Relaxed structures from a DFT study of one N2 molecule in amorphous SiBCN with 8% H (modelled as Si28B24N54C8H10)

They can include metastable forms, forms that only their symmetry keeps from distorting, and reference structures, such as a clean host or a free molecule. Many lattices were held, and may come from another functional. Learned potentials proposed many of the starting structures, and made any amorphous part.

A cell of the film with one added N2 (24 B, 8 C, 10 H, 56 N and 28 Si atoms), relaxed in r2SCAN+rVV10:
126
Lattice="10.9703 0.2068 0.0665 0.2069 11.0566 -0.1775 0.0675 -0.1808 11.4606" pbc="T T T"
Si 3.737 2.152 0.004
B 9.99 6.791 -0.045
H 2.23 0.423 0.072
B 4.807 7.32 0.085
Si 7.473 7.039 0.224
H 7.7 10.577 0.454
N 8.966 4.269 0.552
N 1.976 6.051 0.613
N 6.879 2.065 0.817
Si 3.361 5.012 0.817
N 4.838 5.985 0.859
B 10.237 4.793 1.097
N 10.471 6.239 1.236
Si 7.923 3.253 1.362
N 0.108 3.507 1.51
B 6.081 5.576 1.62
B 0.886 6.055 1.599
N 4.135 2.107 1.68
C 7.25 6.529 1.948
B 1.416 3.319 2.008
Si 5.744 2.328 2.066
N 6.364 4.072 2.142
N 2.777 4.213 2.253
N 8.904 2.533 2.6
H 1.521 1.247 2.714
N 1.868 2.191 2.651
B 10.105 3.377 2.677
B 3.262 2.731 2.801
H 4.325 9.845 2.777
N 1.194 5.822 3.035
H 6.663 4.325 3.127
B 2.592 5.397 3.207
N 4.494 10.685 3.332
C 6.22 1.44 3.615
B 5.944 11.006 3.554
N 10.21 4.321 3.715
Si 7.243 6.725 3.801
Si 8.071 1.725 3.918
B 0.513 4.878 3.924
N 5.546 7.374 4.013
N 3.749 2.986 4.219
N 3.536 5.66 4.289
N 6.645 10.029 4.362
N 8.64 0.189 4.463
N 7.33 5.087 4.473
B 4.723 6.37 4.707
B 3.986 10.596 4.705
Si 8.895 4.404 4.793
H 9.534 0.289 4.945
Si 4.943 2.034 4.92
Si 5.526 8.796 4.958
B 7.923 10.393 5.008
N 1.299 4.335 5.058
N 8.288 2.828 5.227
Si 3.011 4.2 5.245
N 8.179 7.33 5.276
N 3.796 9.285 5.283
H 8.413 8.312 5.391
N 4.028 0.721 5.716
N 0.479 8.912 5.683
N 9.85 5.382 5.897
N 0.843 7.876 5.858
Si 6.46 4.756 5.972
N 5.306 6.029 6.041
C 5.833 3.006 6.176
B 7.295 2.455 6.27
Si 0.205 4.258 6.372
N 8.252 9.955 6.356
Si 8.796 6.409 6.737
H 9.112 10.371 6.709
C 5.754 8.592 6.768
N 10.424 3.008 6.976
N 3.32 4.101 6.975
B 5.645 7.061 7.041
Si 3.94 9.088 7.029
B 3.668 0.708 7.098
C 7.687 4.941 7.401
N 7.867 1.939 7.465
Si 4.683 3.167 7.618
Si 7.038 9.619 7.566
H 0.603 0.983 7.712
Si 8.851 3.347 7.703
N 3.307 10.636 7.679
C 0.952 4.708 8.011
B 2.511 4.769 8.036
N 4.049 1.646 8.115
N 9.641 7.131 8.122
N 3.435 7.918 8.195
N 6.319 0.13 8.288
N 5.549 6.544 8.414
B 7.229 1.254 8.534
Si 0.159 2.934 8.504
N 0.904 1.336 8.629
B 4.131 6.646 8.604
Si 6.575 5.245 8.909
Si 10.987 6.302 8.937
Si 4.837 0.378 9.149
N 7.554 8.874 9.05
C 5.429 3.794 9.199
Si 2.023 0.227 9.319
N 9.547 3.424 9.273
C 3.263 5.477 9.277
Si 9.091 8.259 9.417
N 10.398 9.42 9.419
H 10.182 10.408 9.525
B 0.781 8.782 9.575
N 1.009 7.325 9.675
Si 3.483 8.844 9.704
N 1.922 9.675 9.723
N 4.864 9.867 9.761
N 7.3 1.807 9.871
B 6.043 2.528 9.871
B 4.098 4.289 9.878
N 7.517 5.499 10.326
Si 8.995 4.586 10.392
N 10.343 5.638 10.358
Si 6.401 9.272 10.365
N 5.191 1.47 10.536
Si 2.314 6.547 10.507
N 2.572 0.933 10.831
N 3.624 7.652 10.928
B 6.723 1.001 11.105
N 3.561 3.63 11.065
N 9.046 7.628 11.115
N 7.051 10.598 11.221
N 6.131 7.81 11.254

A cell of the film with one added N2 (24 B, 8 C, 10 H, 56 N and 28 Si atoms), relaxed in r2SCAN+rVV10:
126
Lattice="10.9703 0.2068 0.0665 0.2069 11.0566 -0.1775 0.0675 -0.1808 11.4606" pbc="T T T"
H 2.213 0.434 0.045
B 4.795 7.329 0.05
Si 7.461 7.049 0.19
H 7.717 10.587 0.384
N 8.954 4.277 0.516
N 1.965 6.059 0.579
N 6.868 2.073 0.783
Si 3.349 5.02 0.783
N 4.826 5.994 0.825
B 10.225 4.8 1.061
N 10.161 10.715 1.08
N 10.46 6.246 1.199
N 0.277 10.588 1.24
Si 7.91 3.263 1.327
N 0.096 3.513 1.476
N 4.124 2.116 1.646
B 6.069 5.585 1.585
B 0.874 6.063 1.565
C 7.238 6.539 1.914
Si 5.732 2.337 2.031
B 1.405 3.325 1.974
N 6.352 4.082 2.107
N 2.766 4.221 2.22
H 1.525 1.246 2.65
N 1.858 2.197 2.616
N 8.889 2.546 2.568
B 10.093 3.387 2.644
H 4.304 9.865 2.735
B 3.25 2.739 2.766
N 1.183 5.829 3
H 6.651 4.334 3.092
B 2.581 5.405 3.173
N 4.48 10.696 3.3
B 5.93 11.015 3.519
C 6.207 1.45 3.581
N 10.198 4.332 3.681
Si 7.229 6.735 3.766
Si 8.055 1.738 3.884
B 0.501 4.888 3.89
N 5.531 7.383 3.978
N 3.736 2.993 4.185
N 3.524 5.667 4.256
N 6.63 10.039 4.329
N 8.625 0.202 4.43
N 7.317 5.097 4.439
B 4.709 6.378 4.673
B 3.968 10.605 4.67
Si 8.882 4.415 4.758
H 9.513 0.315 4.922
Si 4.93 2.042 4.887
Si 5.507 8.806 4.923
N 1.287 4.345 5.025
B 7.907 10.403 4.974
N 8.275 2.838 5.194
Si 3 4.207 5.211
N 8.166 7.339 5.239
N 3.774 9.294 5.248
H 8.413 8.319 5.349
N 4.015 0.729 5.684
Si 6.447 4.766 5.938
N 9.838 5.389 5.864
N 5.292 6.039 6.007
C 5.82 3.015 6.143
B 7.282 2.464 6.237
Si 0.192 4.265 6.338
N 8.237 9.963 6.321
Si 8.786 6.421 6.7
C 5.734 8.603 6.733
H 9.094 10.38 6.679
N 10.413 3.014 6.943
N 3.307 4.107 6.942
B 5.629 7.071 7.006
Si 3.916 9.097 6.992
B 3.654 0.716 7.066
N 7.855 1.948 7.431
C 7.675 4.953 7.367
Si 7.022 9.627 7.531
Si 4.671 3.174 7.585
N 3.287 10.646 7.644
H 0.594 0.997 7.681
Si 8.839 3.356 7.668
C 0.939 4.718 7.976
B 2.498 4.777 8.002
N 4.037 1.653 8.083
N 9.634 7.144 8.082
N 3.417 7.926 8.161
N 6.308 0.139 8.255
N 5.534 6.554 8.38
B 7.216 1.263 8.5
Si 0.145 2.944 8.472
N 0.89 1.347 8.601
B 4.116 6.655 8.571
Si 6.561 5.256 8.874
Si 10.975 6.313 8.902
N 7.541 8.882 9.014
Si 4.826 0.387 9.116
N 9.534 3.433 9.239
C 5.416 3.804 9.165
C 3.249 5.485 9.243
Si 2.011 0.236 9.288
Si 9.079 8.269 9.381
N 10.386 9.431 9.387
B 0.768 8.791 9.54
H 10.171 10.42 9.477
N 0.994 7.335 9.647
Si 3.469 8.853 9.67
N 1.908 9.685 9.69
N 4.85 9.875 9.725
N 7.287 1.816 9.837
B 6.032 2.538 9.837
B 4.085 4.298 9.844
N 7.503 5.509 10.292
N 10.329 5.647 10.321
Si 6.387 9.282 10.33
Si 8.981 4.595 10.357
N 5.179 1.479 10.503
Si 2.302 6.556 10.475
N 2.559 0.941 10.8
N 3.612 7.661 10.893
N 3.548 3.638 11.031
B 6.709 1.01 11.07
N 9.035 7.638 11.079
N 6.118 7.818 11.218
N 7.037 10.607 11.185
Si 3.792 1.979 11.432
B 10.046 6.618 11.379

A cell of the film with one added N2 (24 B, 8 C, 10 H, 56 N and 28 Si atoms), relaxed in r2SCAN+rVV10:
126
Lattice="10.9703 0.2068 0.0665 0.2069 11.0566 -0.1775 0.0675 -0.1808 11.4606" pbc="T T T"
B 9.963 6.829 0.027
Si 3.71 2.192 0.077
H 2.205 0.462 0.153
B 4.78 7.358 0.159
Si 7.446 7.077 0.297
H 7.682 10.623 0.521
N 8.939 4.307 0.623
N 1.947 6.09 0.685
N 6.847 2.107 0.885
Si 3.333 5.051 0.889
N 4.811 6.024 0.933
B 10.209 4.831 1.169
N 10.443 6.277 1.308
Si 7.894 3.292 1.432
N 0.08 3.545 1.583
B 6.054 5.615 1.693
B 0.857 6.094 1.671
N 4.107 2.148 1.754
C 7.224 6.568 2.021
Si 5.715 2.369 2.137
B 1.388 3.359 2.082
N 6.337 4.112 2.215
N 2.749 4.254 2.326
N 1.841 2.232 2.727
N 8.875 2.573 2.672
B 10.076 3.417 2.749
H 1.494 1.289 2.79
B 3.234 2.773 2.874
H 4.3 9.882 2.856
N 1.166 5.864 3.107
H 6.637 4.364 3.2
B 2.565 5.44 3.278
N 4.469 10.723 3.409
B 5.918 11.047 3.629
C 6.193 1.481 3.688
N 10.183 4.361 3.787
Si 7.218 6.766 3.872
Si 8.043 1.766 3.99
B 0.485 4.918 3.996
N 5.52 7.417 4.085
N 3.723 3.031 4.291
N 3.509 5.704 4.359
N 6.621 10.072 4.44
N 8.615 0.232 4.538
N 7.304 5.129 4.544
B 4.697 6.413 4.778
B 3.961 10.638 4.782
Si 8.868 4.445 4.865
H 9.509 0.335 5.02
Si 4.916 2.078 4.992
Si 5.503 8.838 5.034
N 1.272 4.377 5.13
B 7.899 10.436 5.084
N 8.261 2.87 5.299
Si 2.985 4.245 5.315
N 8.154 7.37 5.347
N 3.773 9.328 5.365
H 8.392 8.352 5.461
N 4 0.766 5.789
N 0.471 8.941 5.816
Si 6.434 4.798 6.043
N 9.823 5.422 5.97
N 0.84 7.911 6.017
N 5.28 6.07 6.112
C 5.806 3.05 6.247
B 7.267 2.496 6.341
Si 0.178 4.298 6.444
N 8.229 9.995 6.431
Si 8.769 6.449 6.809
C 5.735 8.629 6.842
H 9.095 10.401 6.782
N 10.398 3.046 7.048
N 3.295 4.152 7.045
B 5.622 7.098 7.113
Si 3.927 9.127 7.108
B 3.648 0.76 7.172
N 7.836 1.977 7.536
C 7.66 4.981 7.473
Si 7.014 9.66 7.641
Si 4.657 3.217 7.688
H 0.577 1.02 7.785
Si 8.824 3.384 7.775
N 3.316 10.684 7.771
C 0.924 4.747 8.083
B 2.484 4.814 8.107
N 4.019 1.703 8.184
N 9.612 7.17 8.195
N 3.413 7.959 8.271
N 6.281 0.17 8.352
N 5.523 6.582 8.486
B 7.193 1.292 8.603
Si 0.132 2.974 8.576
N 0.877 1.374 8.701
B 4.106 6.686 8.678
Si 6.549 5.284 8.982
Si 10.959 6.342 9.008
N 7.528 8.918 9.127
Si 4.792 0.41 9.209
N 9.52 3.462 9.345
C 5.402 3.836 9.272
C 3.235 5.518 9.35
Si 1.993 0.269 9.402
Si 9.064 8.299 9.491
N 10.372 9.46 9.491
B 0.754 8.821 9.646
H 10.155 10.447 9.597
N 0.982 7.365 9.746
Si 3.458 8.883 9.781
N 1.896 9.715 9.792
N 4.838 9.904 9.844
N 7.267 1.843 9.94
B 6.011 2.564 9.94
B 4.071 4.33 9.95
N 7.491 5.539 10.399
N 10.317 5.677 10.43
Si 6.373 9.312 10.443
Si 8.969 4.625 10.464
N 5.158 1.505 10.603
Si 2.287 6.586 10.58
N 2.539 0.975 10.911
N 3.596 7.691 11.004
N 3.533 3.669 11.137
B 6.689 1.04 11.174
N 9.02 7.667 11.188
N 6.104 7.847 11.328
N 7.022 10.639 11.298
